Relaxed surfaces of Ta3C2 (P-3m1)

Miller indices refer to the conventional cell with roughly a = 3.1 Å, c = 30.2 Å. A slab's termination, or an adsorbate's site, needn't be the most stable one. Unless it was free, the lattice is the bulk crystal's, which may come from another functional.

A (01-17) slab (32 C and 48 Ta atoms), relaxed in RPBE:
80
Lattice="3.1511 0 0 -1.5755 35.894 0 0 0 22.4624" pbc="T T F"
C 1.576 0.026 7.525
C 0 11.994 7.536
C 1.576 24.057 7.506
Ta 1.576 10.54 7.634
Ta 1.576 34.472 7.641
C 1.576 3.219 7.676
C 0 15.189 7.69
Ta 0 22.546 7.652
Ta 0 1.654 7.802
C 1.576 6.402 7.806
Ta 1.576 13.623 7.813
C 0 18.375 7.808
Ta 0 25.534 7.816
C 1.576 30.253 7.906
Ta 0 4.775 7.962
Ta 0 7.875 8.05
Ta 1.576 16.745 7.976
Ta 1.576 19.833 8.067
Ta 0 31.757 8.126
Ta 0 28.758 8.207
Ta 1.576 23.935 9.849
Ta 0 35.888 9.842
C 0 1.511 9.925
Ta 0 11.967 9.858
C 1.576 13.477 9.933
Ta 1.576 3.065 10.04
C 0 4.685 10.032
C 1.576 16.656 10.045
C 0 25.432 9.964
Ta 1.576 26.984 10.031
Ta 0 15.033 10.051
Ta 1.576 6.309 10.203
C 0 7.882 10.178
Ta 0 18.28 10.216
C 1.576 19.854 10.192
C 0 31.813 10.245
Ta 1.576 9.391 10.325
Ta 0 21.37 10.339
Ta 1.576 30.231 10.271
Ta 1.576 33.334 10.337
Ta 0 1.453 12.124
Ta 1.576 13.432 12.138
Ta 0 25.383 12.125
Ta 0 4.543 12.246
C 1.576 26.904 12.218
Ta 0 28.486 12.192
C 1.576 2.97 12.27
C 0 14.941 12.284
Ta 1.576 16.514 12.259
C 1.576 6.167 12.418
Ta 0 7.79 12.412
C 0 18.138 12.43
Ta 1.576 19.758 12.422
Ta 0 31.733 12.431
C 1.576 9.346 12.53
C 0 21.312 12.538
C 1.576 33.285 12.499
Ta 0 10.856 12.605
Ta 1.576 22.829 12.621
Ta 0 34.782 12.613
Ta 1.576 26.96 14.336
Ta 1.576 29.959 14.255
Ta 1.576 2.99 14.395
Ta 0 14.948 14.413
Ta 1.576 6.079 14.487
Ta 0 18.048 14.5
Ta 1.576 9.2 14.649
C 0 28.464 14.556
Ta 1.576 33.183 14.646
C 0 4.448 14.654
C 1.576 16.421 14.657
Ta 0 21.169 14.66
Ta 0 0.277 14.811
C 0 7.634 14.773
Ta 1.576 12.283 14.828
C 1.576 19.604 14.786
Ta 0 24.245 14.821
C 0 10.829 14.926
C 1.576 22.797 14.938
C 0 34.66 14.956

A (01-17) slab with H added as an adsorbate (64 C, 1 H and 96 Ta atoms), relaxed in RPBE with the first 80 atoms held:
161
Lattice="6.3022 0 0 -1.5755 35.894 0 0 0 22.4624" pbc="T T F"
C 1.576 0.026 6.275
C 4.727 0.026 6.275
C 0 11.994 6.286
C 3.151 11.994 6.286
C 1.576 24.057 6.256
C 4.727 24.057 6.256
C 1.576 3.219 6.426
C 4.727 3.219 6.426
Ta 1.576 10.54 6.384
Ta 4.727 10.54 6.384
C 0 15.189 6.44
C 3.151 15.189 6.44
Ta 0 22.546 6.402
Ta 3.151 22.546 6.402
Ta 1.576 34.472 6.391
Ta 4.727 34.472 6.391
Ta 0 1.654 6.552
Ta 3.151 1.654 6.552
C 1.576 6.402 6.556
C 4.727 6.402 6.556
Ta 1.576 13.623 6.563
Ta 4.727 13.623 6.563
C 0 18.375 6.558
C 3.151 18.375 6.558
Ta 0 25.534 6.566
Ta 3.151 25.534 6.566
Ta 0 4.775 6.712
Ta 3.151 4.775 6.712
Ta 1.576 16.745 6.726
Ta 4.727 16.745 6.726
C 1.576 30.253 6.656
C 4.727 30.253 6.656
Ta 0 7.875 6.8
Ta 3.151 7.875 6.8
Ta 1.576 19.833 6.817
Ta 4.727 19.833 6.817
Ta 0 31.757 6.876
Ta 3.151 31.757 6.876
Ta 0 28.758 6.957
Ta 3.151 28.758 6.957
Ta 0 11.967 8.608
Ta 3.151 11.967 8.608
Ta 1.576 23.935 8.599
Ta 4.727 23.935 8.599
Ta 0 35.888 8.592
Ta 3.151 35.888 8.592
C 0 1.511 8.675
C 3.151 1.511 8.675
C 1.576 13.477 8.683
C 4.727 13.477 8.683
C 0 25.432 8.714
C 3.151 25.432 8.714
Ta 1.576 3.065 8.79
Ta 4.727 3.065 8.79
C 0 4.685 8.782
C 3.151 4.685 8.782
Ta 0 15.033 8.801
Ta 3.151 15.033 8.801
C 1.576 16.656 8.795
C 4.727 16.656 8.795
Ta 1.576 26.984 8.781
Ta 4.727 26.984 8.781
C 0 7.882 8.928
C 3.151 7.882 8.928
C 1.576 19.854 8.942
C 4.727 19.854 8.942
Ta 1.576 6.309 8.953
Ta 4.727 6.309 8.953
Ta 0 18.28 8.966
Ta 3.151 18.28 8.966
Ta 1.576 30.231 9.021
Ta 4.727 30.231 9.021
C 0 31.813 8.995
C 3.151 31.813 8.995
Ta 1.576 9.391 9.075
Ta 4.727 9.391 9.075
Ta 0 21.37 9.089
Ta 3.151 21.37 9.089
Ta 1.576 33.334 9.087
Ta 4.727 33.334 9.087
Ta 0 1.456 10.873
Ta 3.151 1.455 10.874
Ta 1.575 13.427 10.887
Ta 4.727 13.427 10.887
Ta 0 25.382 10.874
Ta 3.15 25.382 10.874
Ta -0.001 28.488 10.94
Ta 3.151 28.488 10.94
C 1.576 2.97 11.02
C 4.727 2.97 11.02
Ta 0 4.543 10.997
Ta 3.151 4.543 10.997
C 0 14.938 11.035
C 3.151 14.938 11.035
Ta 1.575 16.51 11.01
Ta 4.726 16.511 11.01
C 1.575 26.904 10.97
C 4.726 26.902 10.969
C 1.575 6.168 11.169
C 4.727 6.168 11.169
Ta 0 7.791 11.163
Ta 3.151 7.791 11.163
C 0 18.135 11.18
C 3.151 18.135 11.18
Ta 1.576 19.754 11.17
Ta 4.727 19.754 11.169
Ta -0.002 31.737 11.181
Ta 3.15 31.737 11.182
C 1.575 33.289 11.248
C 4.726 33.29 11.249
C 1.575 9.345 11.28
C 4.726 9.345 11.28
C 0.001 21.309 11.286
C 3.151 21.309 11.286
Ta 0 10.855 11.358
Ta 3.151 10.855 11.358
Ta 1.576 22.828 11.372
Ta 4.727 22.826 11.373
Ta -0.001 34.787 11.363
Ta 3.15 34.787 11.363
Ta 1.575 29.961 12.993
Ta 4.726 29.962 12.998
Ta 1.575 2.99 13.146
Ta 4.726 2.99 13.146
Ta 1.574 26.974 13.086
Ta 4.725 26.963 13.085
Ta 1.575 6.078 13.237
Ta 4.726 6.078 13.237
Ta 0 14.942 13.162
Ta 3.151 14.943 13.162
Ta 0.001 18.043 13.249
Ta 3.15 18.044 13.249
C -0.001 28.473 13.297
C 3.149 28.473 13.298
C -0.001 4.449 13.403
C 3.151 4.448 13.403
Ta 1.575 9.198 13.401
Ta 4.727 9.198 13.4
C 1.575 16.419 13.405
C 4.726 16.417 13.406
Ta -0.007 21.169 13.407
Ta 3.159 21.169 13.407
Ta 1.573 33.19 13.394
Ta 4.724 33.186 13.395
C 0 7.634 13.525
C 3.151 7.634 13.525
C 1.576 19.6 13.536
C 4.727 19.597 13.533
Ta -0.002 0.28 13.563
Ta 3.149 0.28 13.565
Ta 1.575 12.282 13.583
Ta 4.727 12.281 13.583
Ta -0.014 24.23 13.58
Ta 3.167 24.23 13.58
C 0 10.828 13.679
C 3.151 10.828 13.679
C 1.576 22.783 13.68
C 4.728 22.776 13.695
C -0.003 34.665 13.706
C 3.149 34.665 13.706
H 1.576 25.372 14.279

A (01-17) slab with H added as an adsorbate (64 C, 1 H and 96 Ta atoms), relaxed in RPBE with the first 80 atoms held:
161
Lattice="6.3022 0 0 -1.5755 35.894 0 0 0 22.4624" pbc="T T F"
C 1.576 0.026 6.275
C 4.727 0.026 6.275
C 0 11.994 6.286
C 3.151 11.994 6.286
C 1.576 24.057 6.256
C 4.727 24.057 6.256
C 1.576 3.219 6.426
C 4.727 3.219 6.426
Ta 1.576 10.54 6.384
Ta 4.727 10.54 6.384
C 0 15.189 6.44
C 3.151 15.189 6.44
Ta 0 22.546 6.402
Ta 3.151 22.546 6.402
Ta 1.576 34.472 6.391
Ta 4.727 34.472 6.391
Ta 0 1.654 6.552
Ta 3.151 1.654 6.552
C 1.576 6.402 6.556
C 4.727 6.402 6.556
Ta 1.576 13.623 6.563
Ta 4.727 13.623 6.563
C 0 18.375 6.558
C 3.151 18.375 6.558
Ta 0 25.534 6.566
Ta 3.151 25.534 6.566
Ta 0 4.775 6.712
Ta 3.151 4.775 6.712
Ta 1.576 16.745 6.726
Ta 4.727 16.745 6.726
C 1.576 30.253 6.656
C 4.727 30.253 6.656
Ta 0 7.875 6.8
Ta 3.151 7.875 6.8
Ta 1.576 19.833 6.817
Ta 4.727 19.833 6.817
Ta 0 31.757 6.876
Ta 3.151 31.757 6.876
Ta 0 28.758 6.957
Ta 3.151 28.758 6.957
Ta 0 11.967 8.608
Ta 3.151 11.967 8.608
Ta 1.576 23.935 8.599
Ta 4.727 23.935 8.599
Ta 0 35.888 8.592
Ta 3.151 35.888 8.592
C 0 1.511 8.675
C 3.151 1.511 8.675
C 1.576 13.477 8.683
C 4.727 13.477 8.683
C 0 25.432 8.714
C 3.151 25.432 8.714
Ta 1.576 3.065 8.79
Ta 4.727 3.065 8.79
C 0 4.685 8.782
C 3.151 4.685 8.782
Ta 0 15.033 8.801
Ta 3.151 15.033 8.801
C 1.576 16.656 8.795
C 4.727 16.656 8.795
Ta 1.576 26.984 8.781
Ta 4.727 26.984 8.781
C 0 7.882 8.928
C 3.151 7.882 8.928
C 1.576 19.854 8.942
C 4.727 19.854 8.942
Ta 1.576 6.309 8.953
Ta 4.727 6.309 8.953
Ta 0 18.28 8.966
Ta 3.151 18.28 8.966
Ta 1.576 30.231 9.021
Ta 4.727 30.231 9.021
C 0 31.813 8.995
C 3.151 31.813 8.995
Ta 1.576 9.391 9.075
Ta 4.727 9.391 9.075
Ta 0 21.37 9.089
Ta 3.151 21.37 9.089
Ta 1.576 33.334 9.087
Ta 4.727 33.334 9.087
Ta 0 1.448 10.875
Ta 3.151 1.453 10.872
Ta 1.575 13.428 10.888
Ta 4.727 13.428 10.888
Ta 0.004 25.391 10.875
Ta 3.147 25.391 10.875
Ta -0.002 28.501 10.947
Ta 3.151 28.501 10.947
C 1.575 2.967 11.02
C 4.727 2.967 11.02
Ta 0 4.539 10.997
Ta 3.151 4.542 10.997
C 0 14.939 11.036
C 3.151 14.939 11.036
Ta 1.576 16.512 11.01
Ta 4.727 16.511 11.011
C 1.575 26.915 10.968
C 4.726 26.914 10.967
C 1.575 6.166 11.169
C 4.727 6.166 11.169
Ta 0 7.789 11.164
Ta 3.151 7.79 11.164
C 0.001 18.138 11.181
C 3.151 18.138 11.181
Ta 1.576 19.76 11.171
Ta 4.727 19.759 11.171
Ta 0.005 31.721 11.185
Ta 3.144 31.72 11.185
C 4.726 33.273 11.242
C 1.576 9.344 11.28
C 4.727 9.344 11.28
C 0 21.313 11.287
C 3.151 21.313 11.287
C 1.575 33.277 11.265
Ta 0 10.854 11.358
Ta 3.151 10.855 11.358
Ta 1.575 22.832 11.371
Ta 4.727 22.831 11.371
Ta 0.001 34.775 11.364
Ta 3.149 34.775 11.364
Ta 4.726 29.939 12.943
Ta 1.577 2.985 13.145
Ta 4.724 2.985 13.145
Ta 1.575 26.994 13.08
Ta 4.726 26.956 13.085
Ta 1.577 6.075 13.238
Ta 4.726 6.075 13.238
Ta 0 14.945 13.163
Ta 3.151 14.945 13.163
Ta 1.575 30.016 13.169
Ta 0 18.05 13.251
Ta 3.152 18.05 13.251
C 0.004 28.479 13.311
C 3.144 28.479 13.311
C 0 4.443 13.399
C 3.151 4.445 13.405
Ta 1.575 9.197 13.401
Ta 4.726 9.198 13.401
C 1.576 16.421 13.405
C 4.727 16.422 13.405
Ta 0.001 21.173 13.41
Ta 3.15 21.173 13.41
Ta 1.574 33.132 13.426
Ta 4.724 33.194 13.379
C 0 7.632 13.525
C 3.151 7.633 13.524
C 1.576 19.607 13.537
C 4.727 19.607 13.536
Ta -0.002 0.28 13.565
Ta 3.149 0.269 13.557
Ta 1.576 12.282 13.583
Ta 4.726 12.282 13.582
Ta 0 24.246 13.571
Ta 3.152 24.246 13.572
C 0 10.828 13.678
C 3.151 10.828 13.679
C 1.576 22.801 13.687
C 4.727 22.802 13.69
C 0.002 34.651 13.698
C 3.145 34.652 13.698
H 1.573 31.481 14.453

A (01-17) slab with OH added as an adsorbate (64 C, 1 H, 1 O and 96 Ta atoms), relaxed in RPBE with the first 80 atoms held:
162
Lattice="6.3022 0 0 -1.5755 35.894 0 0 0 22.4624" pbc="T T F"
C 1.576 0.026 6.275
C 4.727 0.026 6.275
C 0 11.994 6.286
C 3.151 11.994 6.286
C 1.576 24.057 6.256
C 4.727 24.057 6.256
C 1.576 3.219 6.426
C 4.727 3.219 6.426
Ta 1.576 10.54 6.384
Ta 4.727 10.54 6.384
C 0 15.189 6.44
C 3.151 15.189 6.44
Ta 0 22.546 6.402
Ta 3.151 22.546 6.402
Ta 1.576 34.472 6.391
Ta 4.727 34.472 6.391
Ta 0 1.654 6.552
Ta 3.151 1.654 6.552
C 1.576 6.402 6.556
C 4.727 6.402 6.556
Ta 1.576 13.623 6.563
Ta 4.727 13.623 6.563
C 0 18.375 6.558
C 3.151 18.375 6.558
Ta 0 25.534 6.566
Ta 3.151 25.534 6.566
Ta 0 4.775 6.712
Ta 3.151 4.775 6.712
Ta 1.576 16.745 6.726
Ta 4.727 16.745 6.726
C 1.576 30.253 6.656
C 4.727 30.253 6.656
Ta 0 7.875 6.8
Ta 3.151 7.875 6.8
Ta 1.576 19.833 6.817
Ta 4.727 19.833 6.817
Ta 0 31.757 6.876
Ta 3.151 31.757 6.876
Ta 0 28.758 6.957
Ta 3.151 28.758 6.957
Ta 0 11.967 8.608
Ta 3.151 11.967 8.608
Ta 1.576 23.935 8.599
Ta 4.727 23.935 8.599
Ta 0 35.888 8.592
Ta 3.151 35.888 8.592
C 0 1.511 8.675
C 3.151 1.511 8.675
C 1.576 13.477 8.683
C 4.727 13.477 8.683
C 0 25.432 8.714
C 3.151 25.432 8.714
Ta 1.576 3.065 8.79
Ta 4.727 3.065 8.79
C 0 4.685 8.782
C 3.151 4.685 8.782
Ta 0 15.033 8.801
Ta 3.151 15.033 8.801
C 1.576 16.656 8.795
C 4.727 16.656 8.795
Ta 1.576 26.984 8.781
Ta 4.727 26.984 8.781
C 0 7.882 8.928
C 3.151 7.882 8.928
C 1.576 19.854 8.942
C 4.727 19.854 8.942
Ta 1.576 6.309 8.953
Ta 4.727 6.309 8.953
Ta 0 18.28 8.966
Ta 3.151 18.28 8.966
Ta 1.576 30.231 9.021
Ta 4.727 30.231 9.021
C 0 31.813 8.995
C 3.151 31.813 8.995
Ta 1.576 9.391 9.075
Ta 4.727 9.391 9.075
Ta 0 21.37 9.089
Ta 3.151 21.37 9.089
Ta 1.576 33.334 9.087
Ta 4.727 33.334 9.087
Ta -0.001 1.45 10.877
Ta 3.15 1.458 10.872
Ta 1.575 13.429 10.887
Ta 4.727 13.429 10.887
Ta 0.004 25.388 10.874
Ta 3.15 25.388 10.875
Ta 0.002 28.498 10.942
Ta 3.153 28.496 10.941
C 1.574 2.97 11.02
C 4.726 2.97 11.02
Ta 0 4.541 10.996
Ta 3.151 4.545 10.996
C 0 14.939 11.035
C 3.151 14.939 11.035
Ta 1.576 16.512 11.01
Ta 4.727 16.511 11.01
C 1.578 26.911 10.967
C 4.729 26.911 10.965
C 1.575 6.167 11.169
C 4.727 6.167 11.169
Ta 0 7.791 11.163
Ta 3.151 7.791 11.163
C 0.001 18.138 11.18
C 3.151 18.137 11.18
Ta 1.576 19.759 11.171
Ta 4.727 19.759 11.171
Ta 0.014 31.724 11.195
Ta 3.131 31.722 11.2
C 4.723 33.274 11.235
C 1.575 9.346 11.28
C 4.726 9.346 11.28
C 0.001 21.312 11.287
C 3.152 21.312 11.287
C 1.572 33.285 11.272
Ta 0 10.855 11.357
Ta 3.151 10.856 11.357
Ta 1.576 22.831 11.371
Ta 4.728 22.829 11.371
Ta -0.003 34.78 11.36
Ta 3.145 34.779 11.36
Ta 4.733 29.932 12.916
Ta 1.576 2.988 13.145
Ta 4.721 2.989 13.145
Ta 1.579 26.984 13.076
Ta 4.732 26.954 13.084
Ta 1.577 6.078 13.237
Ta 4.725 6.078 13.237
Ta 0 14.945 13.163
Ta 3.151 14.945 13.162
Ta 1.588 30.002 13.231
Ta 0.001 18.049 13.251
Ta 3.153 18.049 13.251
C 0.017 28.479 13.307
C 3.147 28.474 13.301
C -0.002 4.447 13.398
C 3.149 4.45 13.405
Ta 1.575 9.199 13.401
Ta 4.726 9.2 13.401
C 1.576 16.421 13.405
C 4.727 16.422 13.405
Ta 0.002 21.172 13.41
Ta 3.151 21.172 13.41
Ta 4.717 33.209 13.356
C -0.001 7.634 13.525
C 3.15 7.635 13.524
C 1.576 19.606 13.536
C 4.728 19.606 13.535
Ta 1.564 33.149 13.451
Ta -0.008 0.294 13.568
Ta 3.142 0.285 13.554
Ta 1.575 12.283 13.582
Ta 4.726 12.284 13.582
Ta 0.002 24.244 13.571
Ta 3.153 24.244 13.571
C -0.001 10.829 13.678
C 3.15 10.829 13.679
C 1.577 22.799 13.689
C 4.728 22.801 13.689
C -0.003 34.667 13.692
C 3.133 34.668 13.689
O 1.529 31.433 14.815
H 0.651 31.398 15.239

A (01-17) slab with OH added as an adsorbate (64 C, 1 H, 1 O and 96 Ta atoms), relaxed in RPBE with the first 80 atoms held:
162
Lattice="6.3022 0 0 -1.5755 35.894 0 0 0 22.4624" pbc="T T F"
C 1.576 0.026 6.275
C 4.727 0.026 6.275
C 0 11.994 6.286
C 3.151 11.994 6.286
C 1.576 24.057 6.256
C 4.727 24.057 6.256
C 1.576 3.219 6.426
C 4.727 3.219 6.426
Ta 1.576 10.54 6.384
Ta 4.727 10.54 6.384
C 0 15.189 6.44
C 3.151 15.189 6.44
Ta 0 22.546 6.402
Ta 3.151 22.546 6.402
Ta 1.576 34.472 6.391
Ta 4.727 34.472 6.391
Ta 0 1.654 6.552
Ta 3.151 1.654 6.552
C 1.576 6.402 6.556
C 4.727 6.402 6.556
Ta 1.576 13.623 6.563
Ta 4.727 13.623 6.563
C 0 18.375 6.558
C 3.151 18.375 6.558
Ta 0 25.534 6.566
Ta 3.151 25.534 6.566
Ta 0 4.775 6.712
Ta 3.151 4.775 6.712
Ta 1.576 16.745 6.726
Ta 4.727 16.745 6.726
C 1.576 30.253 6.656
C 4.727 30.253 6.656
Ta 0 7.875 6.8
Ta 3.151 7.875 6.8
Ta 1.576 19.833 6.817
Ta 4.727 19.833 6.817
Ta 0 31.757 6.876
Ta 3.151 31.757 6.876
Ta 0 28.758 6.957
Ta 3.151 28.758 6.957
Ta 0 11.967 8.608
Ta 3.151 11.967 8.608
Ta 1.576 23.935 8.599
Ta 4.727 23.935 8.599
Ta 0 35.888 8.592
Ta 3.151 35.888 8.592
C 0 1.511 8.675
C 3.151 1.511 8.675
C 1.576 13.477 8.683
C 4.727 13.477 8.683
C 0 25.432 8.714
C 3.151 25.432 8.714
Ta 1.576 3.065 8.79
Ta 4.727 3.065 8.79
C 0 4.685 8.782
C 3.151 4.685 8.782
Ta 0 15.033 8.801
Ta 3.151 15.033 8.801
C 1.576 16.656 8.795
C 4.727 16.656 8.795
Ta 1.576 26.984 8.781
Ta 4.727 26.984 8.781
C 0 7.882 8.928
C 3.151 7.882 8.928
C 1.576 19.854 8.942
C 4.727 19.854 8.942
Ta 1.576 6.309 8.953
Ta 4.727 6.309 8.953
Ta 0 18.28 8.966
Ta 3.151 18.28 8.966
Ta 1.576 30.231 9.021
Ta 4.727 30.231 9.021
C 0 31.813 8.995
C 3.151 31.813 8.995
Ta 1.576 9.391 9.075
Ta 4.727 9.391 9.075
Ta 0 21.37 9.089
Ta 3.151 21.37 9.089
Ta 1.576 33.334 9.087
Ta 4.727 33.334 9.087
Ta 0 1.455 10.874
Ta 3.151 1.455 10.873
Ta 1.575 13.424 10.887
Ta 4.727 13.426 10.887
Ta 0.005 25.385 10.882
Ta 3.145 25.386 10.882
Ta 0 28.495 10.935
Ta 3.149 28.495 10.935
C 1.576 2.97 11.02
C 4.727 2.97 11.02
Ta 0 4.543 10.997
Ta 3.151 4.543 10.997
C 0 14.935 11.034
C 3.151 14.935 11.034
Ta 1.575 16.506 11.009
Ta 4.727 16.508 11.011
C 1.575 26.916 10.967
C 4.726 26.904 10.959
C 1.576 6.167 11.169
C 4.727 6.167 11.169
Ta 0 7.79 11.163
Ta 3.151 7.79 11.163
C 0 18.132 11.178
C 3.151 18.132 11.178
Ta 1.575 19.752 11.166
Ta 4.727 19.751 11.168
Ta -0.001 31.736 11.18
Ta 3.15 31.737 11.18
C 1.575 33.289 11.248
C 4.725 33.288 11.249
C 1.575 9.344 11.28
C 4.726 9.344 11.28
C 0.002 21.312 11.287
C 3.148 21.312 11.287
Ta 0 10.853 11.358
Ta 3.151 10.853 11.358
Ta 1.576 22.836 11.379
Ta 4.727 22.83 11.371
Ta -0.001 34.786 11.363
Ta 3.15 34.786 11.363
Ta 1.575 29.971 12.998
Ta 4.726 29.972 12.998
Ta 1.575 2.989 13.146
Ta 4.726 2.989 13.146
Ta 1.575 27.005 13.077
Ta 4.725 26.981 13.058
Ta 1.576 6.076 13.237
Ta 4.727 6.076 13.238
Ta 0 14.938 13.162
Ta 3.151 14.938 13.162
Ta 0.001 18.033 13.247
Ta 3.149 18.033 13.247
C 0 28.483 13.301
C 3.149 28.483 13.301
C -0.001 4.447 13.403
C 3.151 4.447 13.403
Ta 1.575 9.197 13.401
Ta 4.726 9.196 13.401
C 1.575 16.412 13.406
C 4.726 16.41 13.408
Ta -0.007 21.152 13.404
Ta 3.158 21.152 13.404
Ta 1.573 33.191 13.395
Ta 4.724 33.188 13.396
C 0 7.632 13.525
C 3.151 7.633 13.525
C 1.575 19.59 13.526
C 4.727 19.586 13.543
Ta -0.002 0.28 13.564
Ta 3.149 0.28 13.564
Ta 1.576 12.279 13.584
Ta 4.727 12.278 13.582
Ta -0.025 24.211 13.62
Ta 3.176 24.211 13.62
C 0 10.825 13.679
C 3.151 10.825 13.679
C 1.576 22.752 13.66
C 4.727 22.765 13.714
C -0.003 34.666 13.707
C 3.149 34.666 13.707
O 1.576 25.454 14.679
H 1.582 25.727 15.609

A (01-17) slab with S added as an adsorbate (64 C, 1 S and 96 Ta atoms), relaxed in r2SCAN with the first 80 atoms held:
161
Lattice="6.2521 0 0 -1.563 35.617 0 0 0 22.399" pbc="T T F"
C 1.563 0.026 6.269
C 4.689 0.026 6.269
C 0 11.907 6.293
C 3.126 11.907 6.293
C 1.563 23.873 6.268
C 4.689 23.873 6.268
C 1.563 3.198 6.417
C 4.689 3.198 6.417
Ta 1.563 10.459 6.382
Ta 4.689 10.459 6.382
C 0 15.077 6.449
C 3.126 15.077 6.449
Ta 0 22.369 6.404
Ta 3.126 22.369 6.404
Ta 1.563 34.201 6.38
Ta 4.689 34.201 6.38
Ta 0 1.643 6.533
Ta 3.126 1.643 6.533
C 1.563 6.359 6.55
C 4.689 6.359 6.55
Ta 1.563 13.522 6.561
Ta 4.689 13.522 6.561
C 0 18.24 6.57
C 3.126 18.24 6.57
Ta 0 25.341 6.573
Ta 3.126 25.341 6.573
Ta 0 4.746 6.693
Ta 3.126 4.746 6.693
Ta 1.563 16.623 6.725
Ta 4.689 16.623 6.725
C 1.563 30.024 6.671
C 4.689 30.024 6.671
Ta 0 7.828 6.782
Ta 3.126 7.828 6.782
Ta 1.563 19.693 6.819
Ta 4.689 19.693 6.819
Ta 0 31.52 6.872
Ta 3.126 31.52 6.872
Ta 0 28.539 6.99
Ta 3.126 28.539 6.99
Ta 1.563 -0.002 8.566
Ta 4.689 -0.002 8.566
C 0 1.506 8.638
C 3.126 1.506 8.638
Ta 0 11.877 8.596
Ta 3.126 11.877 8.596
Ta 1.563 23.736 8.588
Ta 4.689 23.736 8.588
C 0 4.655 8.744
C 3.126 4.655 8.744
C 1.563 13.377 8.661
C 4.689 13.377 8.661
C 0 25.22 8.702
C 3.126 25.22 8.702
Ta 1.563 3.047 8.758
Ta 4.689 3.047 8.758
Ta 0 14.921 8.786
Ta 3.126 14.921 8.786
C 1.563 16.532 8.774
C 4.689 16.532 8.774
Ta 1.563 26.766 8.762
Ta 4.689 26.766 8.762
Ta 1.563 6.267 8.924
Ta 4.689 6.267 8.924
C 0 7.826 8.894
C 3.126 7.826 8.894
C 1.563 19.701 8.926
C 4.689 19.701 8.926
Ta 1.563 9.324 9.044
Ta 4.689 9.324 9.044
Ta 0 18.142 8.956
Ta 3.126 18.142 8.956
Ta 1.563 30.009 9.021
Ta 4.689 30.009 9.021
C 0 31.587 8.969
C 3.126 31.587 8.969
Ta 0 21.207 9.075
Ta 3.126 21.207 9.075
Ta 1.563 33.097 9.056
Ta 4.689 33.097 9.056
Ta 0.001 1.478 10.825
Ta 3.125 1.477 10.825
Ta 0 25.136 10.827
Ta 3.126 25.14 10.833
Ta 3.125 28.224 10.828
Ta -0.001 4.534 10.94
Ta 3.127 4.534 10.94
Ta 1.563 13.326 10.854
Ta 4.689 13.326 10.854
C 1.562 26.641 10.917
C 4.689 26.641 10.917
Ta -0.001 28.231 10.868
C 1.563 2.981 10.97
C 4.689 2.981 10.97
C 0 14.824 11.005
C 3.126 14.824 11.005
Ta 1.563 16.38 10.975
Ta 4.689 16.38 10.975
C 1.563 6.141 11.124
C 4.689 6.14 11.125
Ta -0.001 7.747 11.113
Ta 3.126 7.748 11.113
Ta 1.563 19.593 11.138
Ta 4.689 19.593 11.138
C 1.563 9.287 11.238
C 4.689 9.287 11.237
C 0 17.989 11.155
C 3.126 17.988 11.155
Ta -0.001 31.51 11.16
Ta 3.125 31.51 11.156
C 1.56 33.072 11.224
C 4.692 33.072 11.224
Ta 0 10.785 11.306
Ta 3.126 10.785 11.306
C 0 21.131 11.261
C 3.126 21.131 11.262
Ta 1.563 22.637 11.337
Ta 4.689 22.637 11.337
Ta 0 34.575 11.286
Ta 3.126 34.565 11.296
Ta 1.572 29.617 12.846
Ta 4.679 29.616 12.845
Ta 1.565 26.67 13.004
Ta 4.685 26.669 13.004
Ta 1.563 3.013 13.081
Ta 4.689 3.005 13.078
Ta 0 14.817 13.117
Ta 3.126 14.817 13.116
Ta 1.563 6.061 13.173
Ta 4.689 6.059 13.174
Ta 0 17.895 13.206
Ta 3.126 17.895 13.206
C -0.001 28.128 13.174
C 3.125 28.164 13.186
C 0 4.455 13.325
C 3.125 4.455 13.325
Ta 1.563 9.149 13.341
Ta 4.689 9.148 13.341
C 1.563 16.286 13.347
C 4.689 16.286 13.348
Ta 1.576 33.087 13.341
Ta 4.673 33.087 13.341
Ta 0 20.987 13.367
Ta 3.126 20.987 13.367
Ta -0.006 0.409 13.49
Ta 3.13 0.409 13.49
C 0 7.602 13.456
C 3.126 7.602 13.455
Ta 1.562 12.205 13.524
Ta 4.689 12.205 13.524
C 1.563 19.438 13.484
C 4.689 19.438 13.484
Ta 0 24.032 13.523
Ta 3.126 24.031 13.528
C -0.001 10.761 13.61
C 3.125 10.761 13.61
C 1.563 22.596 13.636
C 4.69 22.596 13.635
C 3.124 34.547 13.643
C -0.002 34.553 13.57
S -0.001 31.247 13.941
